Relaxed structures from a DFT study of antisite disorder in NiSi2 (Fm-3m); long-range order parameter 0.74, where 1 is ordered and 0 random

They can include metastable forms, forms that only their symmetry keeps from distorting, and reference structures, such as a clean host or a free molecule. Many lattices were held, and may come from another functional. Learned potentials proposed many of the starting structures, and made any amorphous part.

A periodic cell (69 Ni and 138 Si atoms), relaxed in PBEsol with the lattice free:
207
Lattice="5.382 -8.0996 8.0728 -11.0168 -8.166 -2.5893 8.2836 -8.0339 -10.8383" pbc="T T T"
Si -1.369 -14.825 -12.071
Ni -2.777 -13.613 -10.825
Ni 5.852 -10.646 -10.809
Ni -0.1 -16.225 -10.681
Si 2.784 -13.469 -10.705
Si 4.359 -11.892 -9.716
Si 4.345 -9.336 -9.556
Ni -1.242 -12.184 -9.494
Si 4.225 -14.957 -9.422
Si 1.194 -14.88 -9.351
Si -4.208 -14.635 -9.353
Si 1.045 -12.229 -9.429
Si 6.984 -9.246 -9.43
Si 1.111 -17.684 -9.322
Si -1.492 -17.46 -9.291
Si -1.489 -14.729 -9.325
Si 5.623 -13.289 -8.207
Si 2.71 -10.821 -8.191
Ni -2.755 -10.909 -8.075
Ni 5.492 -7.966 -8.084
Ni -0.25 -18.947 -7.963
Si 2.634 -16.326 -8.014
Ni -2.873 -16.117 -7.965
Ni 8.219 -10.566 -8.015
Ni -5.715 -13.569 -7.888
Ni -0.004 -13.622 -7.894
Si 9.58 -12.244 -7.038
Si -4.22 -12.149 -6.881
Si 4.218 -14.781 -6.75
Si 7.033 -14.803 -6.754
Si -1.34 -12.048 -6.781
Si 4.092 -9.334 -6.786
Si 1.268 -20.265 -6.656
Si -4.167 -14.726 -6.673
Si -7.022 -11.955 -6.658
Si 6.922 -11.912 -6.736
Ni -1.251 -9.486 -6.714
Si 1.114 -9.446 -6.683
Si 6.808 -9.298 -6.741
Si 4.066 -6.719 -6.742
Si 3.977 -20.212 -6.627
Si 1.105 -17.661 -6.576
Si -1.57 -17.56 -6.641
Si 1.24 -14.937 -6.559
Si -1.47 -14.823 -6.648
Si 1.347 -12.259 -6.634
Si 4.013 -12.208 -6.63
Si -3.685 -9.611 -6.562
Si 4.045 -17.56 -6.536
Ni 8.2 -13.319 -5.478
Ni 5.49 -16.108 -5.371
Ni -2.757 -13.394 -5.375
Ni -5.349 -10.764 -5.358
Ni 5.36 -10.763 -5.412
Ni 2.629 -8.102 -5.427
Ni 2.703 -24.24 -5.332
Ni 2.589 -18.912 -5.264
Ni -0.205 -16.226 -5.275
Ni 2.71 -13.649 -5.292
Ni 0.099 -10.963 -5.263
Ni -2.659 -8.109 -5.202
Si 9.661 -14.792 -4.36
Si -6.891 -9.442 -4.263
Si 6.907 -20.119 -4.182
Si 7.011 -14.805 -4.162
Si 6.815 -9.434 -4.155
Ni 1.358 -4.079 -4.225
Si 6.876 -17.49 -4.139
Si 9.828 -17.539 -4.079
Si 12.338 -14.766 -4.105
Si -4.239 -14.644 -4.098
Si -6.818 -12.059 -4.055
Si 6.842 -12.098 -4.148
Si 9.502 -12.113 -4.055
Si -1.251 -9.489 -4.119
Si 3.911 -9.507 -4.094
Si 3.917 -6.662 -4.111
Si -1.57 -17.588 -4.036
Si 1.2 -17.585 -3.978
Si 4.041 -17.556 -3.999
Si 1.283 -14.954 -3.971
Si 3.986 -15.023 -3.973
Si -1.46 -14.756 -3.997
Si -1.341 -12.173 -3.987
Si -4.101 -12.072 -4.019
Si 3.975 -12.124 -4.045
Si -4.05 -9.385 -3.983
Si 1.336 -9.444 -4.013
Si -1.359 -6.715 -4.025
Si 1.356 -6.551 -4.041
Si 1.331 -12.273 -3.949
Si -9.604 -9.407 -3.944
Si 1.221 -20.241 -3.809
Si 3.989 -20.249 -3.848
Ni -4.236 -6.841 -3.823
Ni 5.541 -18.811 -2.865
Ni 8.376 -16.178 -2.888
Ni 10.931 -13.434 -2.767
Ni -8.133 -10.68 -2.778
Si 5.378 -8.083 -2.753
Ni -0.278 -18.803 -2.727
Si -3.026 -16.194 -2.706
Si 5.444 -13.554 -2.739
Ni -2.632 -10.805 -2.702
Ni 2.623 -10.841 -2.657
Ni 8.065 -10.771 -2.707
Ni 0.075 -8.057 -2.713
Ni -2.487 -5.271 -2.743
Ni 2.611 -16.354 -2.617
Ni -0.031 -13.593 -2.592
Ni -5.525 -13.396 -2.646
Ni 2.804 -5.299 -2.64
Si -5.538 -8.106 -2.515
Si 6.86 -17.461 -1.572
Si 9.595 -14.775 -1.466
Si -3.911 -6.48 -1.51
Si 1.303 -17.872 -1.374
Si 6.971 -14.937 -1.446
Si 12.264 -14.796 -1.424
Si -7.146 -12.209 -1.381
Si -4.019 -12.179 -1.398
Si 9.526 -12.113 -1.426
Si -1.296 -9.411 -1.402
Si -1.308 -6.73 -1.404
Si 1.435 -6.707 -1.383
Si -1.259 -4.022 -1.358
Ni 1.072 -20.328 -1.349
Si 1.248 -15.033 -1.321
Si 3.899 -14.958 -1.271
Si -1.399 -14.909 -1.259
Si 3.879 -12.257 -1.299
Si 1.244 -12.134 -1.31
Si 6.789 -12.146 -1.288
Si -9.655 -9.648 -1.282
Si -3.985 -9.582 -1.313
Si 6.606 -9.616 -1.321
Si 3.968 -9.547 -1.309
Si 4.086 -6.585 -1.319
Si 4.105 -17.813 -1.233
Si -1.438 -17.55 -1.152
Si -4.367 -14.868 -1.23
Si -1.424 -12.194 -1.154
Si -7.035 -9.487 -1.208
Si 1.349 -9.393 -1.199
Si -7.089 -6.779 -1.168
Ni -4.217 -4.076 -1.223
Si 1.421 -4.026 -1.227
Ni 5.514 -16.195 -0.244
Ni 8.194 -13.498 -0.097
Ni -0.028 -10.779 -0.077
Ni -2.747 -8.087 -0.099
Ni 2.837 -7.998 -0.089
Ni -2.884 -13.675 -0.045
Ni 5.248 -10.958 0.008
Ni 0.046 -5.527 -0.047
Si -5.541 -10.953 0.118
Si 0.098 -16.365 0.333
Si 2.435 -13.589 0.251
Si 6.786 -14.87 1.209
Si 9.642 -12.143 1.246
Si -1.336 -6.796 1.217
Si -0.959 -3.94 1.236
Ni -1.599 -17.5 1.341
Ni -1.613 -12.011 1.33
Si -1.389 -9.628 1.349
Si 6.587 -9.583 1.31
Si -3.978 -9.48 1.348
Si 4.131 -6.718 1.292
Ni 1.394 -3.871 1.28
Si 4.123 -15.235 1.353
Si -4.336 -14.918 1.388
Si -1.609 -14.905 1.421
Si 6.764 -12.254 1.406
Si 3.845 -9.496 1.392
Ni 1.441 -9.395 1.401
Si -3.984 -12.294 1.507
Si 3.974 -12.184 1.455
Si 1.363 -6.851 1.469
Si -7.138 -12.256 1.556
Si 0.845 -11.716 1.84
Si 1.26 -14.826 1.898
Ni 8.154 -10.78 2.396
Ni 5.327 -13.688 2.498
Ni 5.393 -8.171 2.646
Ni -0.269 -8.143 2.646
Ni 2.833 -5.432 2.615
Ni -0.33 -13.572 2.691
Ni -2.998 -16.098 2.808
Ni -5.626 -13.521 2.78
Ni 2.782 -10.889 2.879
Ni -2.956 -10.749 2.944
Si 1.489 -9.149 3.763
Si -1.482 -12.156 3.986
Si 4.329 -12.161 4.024
Si 6.942 -9.583 4.006
Ni 1.336 -6.793 4.007
Si 3.976 -6.792 4.001
Si -1.532 -14.801 4.091
Ni 1.132 -12.331 4.08
Si 4.188 -9.516 4.07
Si -1.51 -9.398 4.051
Si -4.265 -14.822 4.176
Si 0.188 -10.763 5.25
Ni 2.854 -8.186 5.41
Ni -2.859 -13.469 5.512
Ni 5.544 -10.76 5.461
Si 4.207 -9.434 6.715

A periodic cell (69 Ni and 138 Si atoms), relaxed in PBEsol with the lattice free:
207
Lattice="8.13 8.0851 -5.4947 -10.8005 8.1238 -2.6297 -0.1137 8.1367 13.6432" pbc="T T T"
Si -4.025 14.837 -6.744
Si -1.381 14.933 -6.729
Ni 8.062 8.112 -5.46
Ni -2.623 13.467 -5.42
Ni -0.027 10.699 -5.331
Si 4.225 12.085 -4.254
Si 1.349 12.239 -4.32
Si 4.023 6.808 -4.159
Si 6.445 9.346 -4.224
Si 1.403 9.276 -4.129
Si -4.026 9.403 -4.077
Si -1.362 9.366 -4.084
Ni 4.037 9.483 -4.122
Si -6.779 12.092 -4.127
Si -4.003 12.053 -4.099
Si -4.029 14.737 -4.091
Si -1.213 14.817 -4.109
Si 1.402 14.814 -4.074
Si -1.305 12.113 -4.047
Ni -0.01 7.952 -2.889
Si 2.727 10.822 -2.865
Ni 2.684 5.34 -2.844
Ni 5.386 7.901 -2.688
Ni -5.361 8.094 -2.713
Ni -2.633 10.746 -2.717
Ni -8.093 10.788 -2.747
Ni 0.037 13.472 -2.664
Si -2.7 16.157 -2.658
Si -5.38 13.487 -2.553
Si 6.737 9.304 -1.557
Si 4.215 12.286 -1.634
Si 1.35 4.034 -1.487
Si -1.377 4.078 -1.453
Si -1.32 6.716 -1.486
Si 1.382 6.834 -1.466
Ni 1.433 9.517 -1.538
Si -4.21 4.09 -1.371
Si 3.969 6.618 -1.423
Si -3.962 6.76 -1.389
Si 3.904 9.224 -1.437
Si -9.345 9.406 -1.411
Si -6.694 9.443 -1.378
Si -3.983 9.421 -1.381
Si -1.05 9.421 -1.433
Si 1.274 11.943 -1.357
Si -3.928 12.039 -1.273
Si -1.294 12.053 -1.319
Si -1.33 14.796 -1.263
Si 1.175 15.015 -1.272
Si -1.388 17.702 -1.305
Si -6.58 6.735 -1.226
Si -6.809 12.059 -1.248
Si -4.353 17.422 -1.126
Si -4.218 14.998 -0.877
Ni -2.669 2.76 -0.172
Ni 0.044 5.413 -0.181
Si 5.422 10.78 -0.232
Si 2.741 13.519 -0.159
Ni -2.525 8.139 -0.139
Ni -2.942 18.828 -0.091
Ni 2.712 7.926 0.005
Ni -8 8.127 0.044
Ni -5.352 10.78 0.027
Ni 0.041 10.767 0.143
Ni -0.212 16.328 0.11
Ni -5.203 5.538 0.152
Si -2.634 13.487 0.284
Si -1.317 4.102 1.142
Si 1.385 4.096 1.146
Ni 4.132 9.542 1.12
Si -1.211 6.772 1.218
Si 1.341 6.696 1.286
Si -3.844 6.86 1.326
Si -3.891 9.419 1.267
Si 4.108 12.1 1.338
Si 6.763 12.248 1.301
Si 1.12 14.844 1.34
Si 4.054 14.922 1.339
Si -1.266 9.377 1.395
Si 1.55 9.421 1.42
Si -9.321 9.483 1.443
Si -6.768 9.627 1.409
Si 1.273 12.207 1.44
Si -6.749 12.296 1.435
Ni -6.791 14.805 1.386
Si 1.253 17.626 1.434
Ni -1.472 20.228 1.365
Si -1.311 11.903 1.518
Si -4.071 12.015 1.528
Si -9.399 12.262 1.524
Si -4.174 17.767 1.526
Si -1.501 17.83 1.493
Si 3.98 6.88 1.591
Si -4.452 15.137 1.601
Si -1.516 15.163 1.596
Si 0.009 2.651 2.585
Ni 2.602 5.288 2.61
Ni -2.497 5.449 2.589
Ni 0.057 8.002 2.639
Ni 2.736 11.011 2.64
Ni 5.396 13.573 2.64
Ni 2.516 16.054 2.577
Si -5.419 8.22 2.836
Ni -2.696 10.651 2.84
Ni -5.269 13.39 2.78
Ni 0.034 18.854 2.848
Ni -2.873 21.718 2.808
Ni -8.114 10.913 2.855
Ni -2.929 16.424 2.851
Si -0.232 13.523 2.977
Si 4.701 8.616 3.123
Si -1.214 4.2 4.03
Si -3.817 6.777 3.993
Si 6.833 12.189 4.047
Si -1.221 6.81 4.091
Si 1.555 6.929 4.057
Si -1.137 9.415 4.108
Ni 1.234 9.62 4.051
Si 4.067 12.356 4.077
Si 6.607 14.835 4.136
Ni -6.705 14.867 4.106
Si 3.966 15.021 4.06
Si 1.449 17.527 4.105
Si 1.342 11.953 4.188
Si -4.107 12.103 4.198
Si -6.736 12.344 4.172
Si -4.309 14.947 4.217
Si 1.263 14.965 4.177
Si -6.771 17.577 4.232
Si -1.451 17.809 4.192
Si -3.973 20.342 4.239
Si -4.046 9.536 4.335
Si -6.917 9.595 4.318
Si -1.581 12.076 4.311
Si -1.677 15.086 4.251
Si -4.183 17.718 4.251
Ni -1.357 20.381 4.295
Si -9.522 12.18 4.369
Si 3.486 9.951 4.488
Ni 2.612 13.571 5.417
Ni 0.048 5.451 5.473
Ni -2.66 8.103 5.476
Ni 5.35 11.005 5.5
Ni -8.109 13.511 5.474
Ni 5.355 16.147 5.52
Ni -0.14 16.293 5.487
Si -0.039 21.758 5.5
Ni 2.611 8.225 5.601
Ni -5.487 10.853 5.605
Ni -0.151 10.894 5.645
Ni -2.916 13.585 5.55
Ni -5.461 16.373 5.58
Ni 2.575 18.881 5.564
Ni -2.823 18.935 5.66
Si 1.533 6.705 6.749
Si -1.314 6.778 6.8
Si 1.299 12.233 6.823
Si 4.005 12.268 6.821
Si -1.49 14.886 6.846
Si 1.195 14.88 6.78
Si 3.969 14.863 6.824
Si 6.644 14.857 6.84
Si 3.944 17.534 6.79
Si -1.403 9.448 6.865
Si 1.304 9.573 6.857
Si -4.166 12.173 6.947
Si -1.508 12.227 6.857
Si -4.395 14.837 6.919
Si -7.065 17.43 6.893
Si -4.16 17.58 6.91
Si -1.47 17.555 6.906
Si 1.211 17.677 6.869
Si -1.327 20.214 6.865
Si -4.168 20.273 6.913
Ni 1.194 20.444 6.879
Si -4.168 9.456 7.024
Si -6.981 12.276 6.983
Ni -6.8 14.894 7.028
Si -9.239 14.55 7.1
Ni -2.695 10.816 8.143
Ni 2.723 10.921 8.091
Ni 2.541 16.138 8.063
Ni -0.116 13.505 8.153
Ni 5.339 13.544 8.216
Ni -2.852 16.166 8.203
Ni -5.528 18.869 8.233
Si 0.09 8.022 8.363
Ni -5.458 13.339 8.403
Ni -8.327 16.212 8.405
Si -6.775 14.919 9.417
Ni -4.22 9.425 9.523
Ni 1.246 9.567 9.456
Si 1.225 12.025 9.479
Si -1.48 12.184 9.525
Si 3.988 12.159 9.51
Si -1.497 14.804 9.5
Si 1.257 14.788 9.459
Si -1.548 9.475 9.617
Si -4.152 11.886 9.611
Si -4.169 14.824 9.574
Si -9.71 14.883 9.644
Si -6.88 17.546 9.577
Si -6.899 12.082 9.734
Ni -0.213 10.877 10.921
Ni -2.862 13.487 10.879
Si 1.154 9.493 12.144
Si -1.478 9.476 12.26

A periodic cell (69 Ni and 138 Si atoms), relaxed in PBEsol with the lattice free:
207
Lattice="-2.7378 -13.5237 -0.0095 -10.8172 2.6722 -8.1422 5.4104 -2.7012 -13.5826" pbc="T T T"
Si -5.389 -0.183 -21.649
Si -6.609 -12.158 -20.478
Si -6.682 -9.486 -20.539
Si -6.853 -6.89 -20.403
Si -6.751 -4.044 -20.274
Si -3.75 -1.358 -20.268
Si -8.072 -10.837 -19.059
Ni -5.432 -13.355 -18.982
Ni -5.546 -8.242 -19.031
Ni -5.359 -2.693 -18.984
Ni -3.962 -6.681 -17.731
Si -6.721 -1.359 -17.665
Si -4.027 -1.215 -17.711
Si -9.522 -12.218 -17.648
Si -4.063 -12.143 -17.631
Si -4.054 -9.377 -17.648
Si -6.646 -6.767 -17.611
Si -4.189 -4.251 -17.614
Si -6.763 -4.058 -17.63
Si -1.231 -3.882 -17.621
Si -6.688 -12.145 -17.542
Si -6.723 -9.437 -17.507
Si -1.449 -6.894 -17.534
Ni -1.427 -1.46 -17.51
Ni -5.415 0.065 -16.366
Ni -0.015 -5.428 -16.322
Ni -8.112 -2.677 -16.3
Si -2.851 -2.688 -16.29
Ni -2.789 -13.359 -16.197
Ni -5.392 -10.79 -16.205
Ni -2.676 -8.252 -16.158
Ni -8.099 -8.087 -16.212
Ni -5.513 -5.38 -16.149
Si 1.325 -12.179 -15.024
Si 1.475 -9.449 -15.006
Si -4.073 -6.811 -15.037
Si 1.337 -6.787 -15.023
Si -1.334 -4.12 -14.957
Si -6.664 -1.312 -15.048
Si -1.473 -1.213 -14.962
Si -1.56 -14.786 -14.919
Si -6.807 -12.315 -14.912
Si -9.591 -12.209 -14.941
Si -1.348 -12.143 -14.939
Si -9.462 -9.488 -14.934
Si -6.774 -9.493 -14.887
Si -1.285 -9.51 -14.879
Si -9.487 -6.804 -14.869
Si -1.334 -6.795 -14.943
Si -6.894 -4.099 -14.907
Si -4.085 -4.108 -14.858
Si -4.082 -12.086 -14.844
Si -4.041 -9.493 -14.843
Si -6.788 -6.778 -14.843
Ni -4.106 -1.441 -14.787
Si 1.333 -4.191 -14.646
Ni -0.052 -13.626 -13.671
Ni 2.794 -5.598 -13.658
Ni -0.138 -2.635 -13.681
Ni -8.153 -10.872 -13.626
Ni 2.65 -10.896 -13.637
Ni -5.433 -8.128 -13.558
Ni 0.025 -8.122 -13.575
Ni -2.691 -5.431 -13.611
Ni -8.006 -0.151 -13.572
Ni -5.37 -13.393 -13.471
Ni -2.638 -10.834 -13.497
Ni -8.154 -5.448 -13.527
Si -5.461 -2.723 -13.489
Si 1.33 -12.248 -12.445
Si 1.232 -14.901 -12.25
Si -1.363 -12.331 -12.282
Si -9.492 -12.206 -12.265
Si -9.547 -9.542 -12.321
Si -6.767 -9.536 -12.264
Si 1.44 -9.412 -12.323
Si -9.519 -6.861 -12.303
Si -1.455 -6.855 -12.288
Si -4.114 -6.738 -12.257
Si 1.43 -6.738 -12.316
Si -1.291 -4.02 -12.272
Si -9.454 -1.473 -12.307
Si -6.794 -12.115 -12.204
Si -4.019 -12.147 -12.158
Si -4.09 -9.484 -12.227
Ni 1.225 -4.197 -12.166
Si 3.783 -4.155 -12.231
Si -9.533 -4.095 -12.247
Si 1.291 -1.545 -12.205
Si -3.97 -1.271 -12.249
Si -1.332 -1.319 -12.206
Si -1.428 -9.405 -12.149
Si -6.756 -6.777 -12.067
Si -6.877 -4.173 -12.107
Si -3.961 -4.106 -12.149
Si -6.839 -1.369 -12.091
Ni -8.202 -8.242 -11.072
Ni -10.744 -5.547 -10.959
Ni -10.91 -10.881 -10.946
Si 0.074 -10.813 -10.909
Ni -2.848 -8.086 -10.934
Ni -5.332 -5.314 -10.898
Ni -2.677 -2.698 -10.873
Ni -5.411 0.021 -10.87
Ni -2.672 -13.565 -10.827
Ni -5.387 -10.781 -10.825
Ni 2.723 -8.122 -10.839
Si -0.062 -5.558 -10.842
Ni -8.203 -2.807 -10.839
Ni 2.733 -2.657 -10.814
Si -9.508 -9.463 -9.684
Si -9.578 1.255 -9.72
Si -6.724 -12.225 -9.582
Si -12.134 -9.432 -9.552
Si -6.653 -9.121 -9.614
Si -9.228 -6.768 -9.554
Ni -6.85 -6.751 -9.56
Si -9.566 -4.199 -9.56
Si 1.386 -4.03 -9.6
Si -9.458 -1.381 -9.56
Si -6.834 -1.378 -9.582
Si -4.101 -12.249 -9.543
Si -1.319 -12.2 -9.54
Ni -1.369 -9.619 -9.542
Si -4.223 -6.75 -9.539
Si -6.811 -4.201 -9.492
Si -1.479 -4.139 -9.496
Si -4.049 -1.353 -9.544
Si -1.345 -1.37 -9.517
Si -6.808 1.347 -9.472
Si 1.451 -12.135 -9.41
Si -4.023 -9.378 -9.429
Si 1.35 -9.409 -9.391
Si -1.489 -7.105 -9.396
Si 1.398 -6.818 -9.401
Si -4.072 -4.085 -9.34
Si 1.349 -1.382 -9.317
Ni -10.705 -8.117 -8.262
Ni -0.096 -2.866 -8.262
Ni -5.5 -2.607 -8.308
Ni -8.216 0.013 -8.293
Ni 0.087 -13.477 -8.226
Si -7.985 -10.691 -8.23
Ni -2.694 -5.582 -8.219
Si -2.701 -10.888 -8.086
Ni -5.328 -8.051 -8.081
Si -10.812 -2.764 -8.08
Ni -2.7 -0.023 -8.135
Ni 0.057 -8.097 -8.026
Ni -8.205 -5.284 -8.015
Si -6.662 -1.05 -7.001
Ni -6.623 1.458 -7.008
Si -6.799 -6.745 -6.941
Si -6.527 -4.057 -6.867
Si -1.282 -1.471 -6.903
Si -1.266 -12.382 -6.814
Si -6.889 -12.273 -6.751
Ni -4.027 -9.633 -6.752
Si -1.435 -9.359 -6.767
Si -9.46 -6.79 -6.8
Si 1.344 -6.703 -6.758
Ni -4.102 -4.058 -6.81
Si -1.529 -4.13 -6.821
Si 1.309 -3.944 -6.807
Si -4.025 -1.565 -6.847
Si -9.408 -1.234 -6.799
Si -4.35 -12.019 -6.702
Si -9.428 -9.497 -6.724
Si -6.551 -9.351 -6.716
Si -1.381 -6.762 -6.747
Si -4.082 -6.678 -6.728
Ni 1.22 -1.281 -6.718
Si -9.489 -4.177 -6.533
Ni -0.098 -10.858 -5.517
Ni -0.03 -5.404 -5.473
Ni -5.311 -0.148 -5.492
Si -2.874 -13.499 -5.389
Ni -8.124 -8.086 -5.45
Ni -5.576 -5.499 -5.375
Si -7.946 -2.645 -5.445
Ni -2.577 -2.65 -5.409
Ni -5.69 -10.859 -5.273
Ni -2.673 -8.017 -5.339
Si -4.11 -4.068 -4.315
Si -4.112 -9.443 -4.227
Si -4.09 -1.492 -4.173
Si 1.406 -1.493 -4.217
Si -7.199 -12.107 -4.085
Si -1.389 -12.108 -4.076
Si -1.377 -9.473 -4.096
Si -4.135 -6.765 -4.1
Si -1.383 -4.116 -4.148
Si -4.276 -12.024 -3.982
Si -6.858 -9.399 -4.01
Si -6.807 -6.812 -4.047
Si -1.339 -6.745 -3.938
Si -1.365 -1.472 -3.896
Ni -2.833 -5.351 -2.875
Ni 0.049 -2.877 -2.84
Ni -2.743 -10.815 -2.715
Ni -5.405 -8.12 -2.709
Si -2.912 -0.054 -2.662
Si -1.407 -4.131 -1.53
Ni -1.315 -1.207 -1.471
Si -4.075 -12.238 -1.395
Si -1.304 -9.351 -1.426
Ni -1.271 -6.648 -1.357
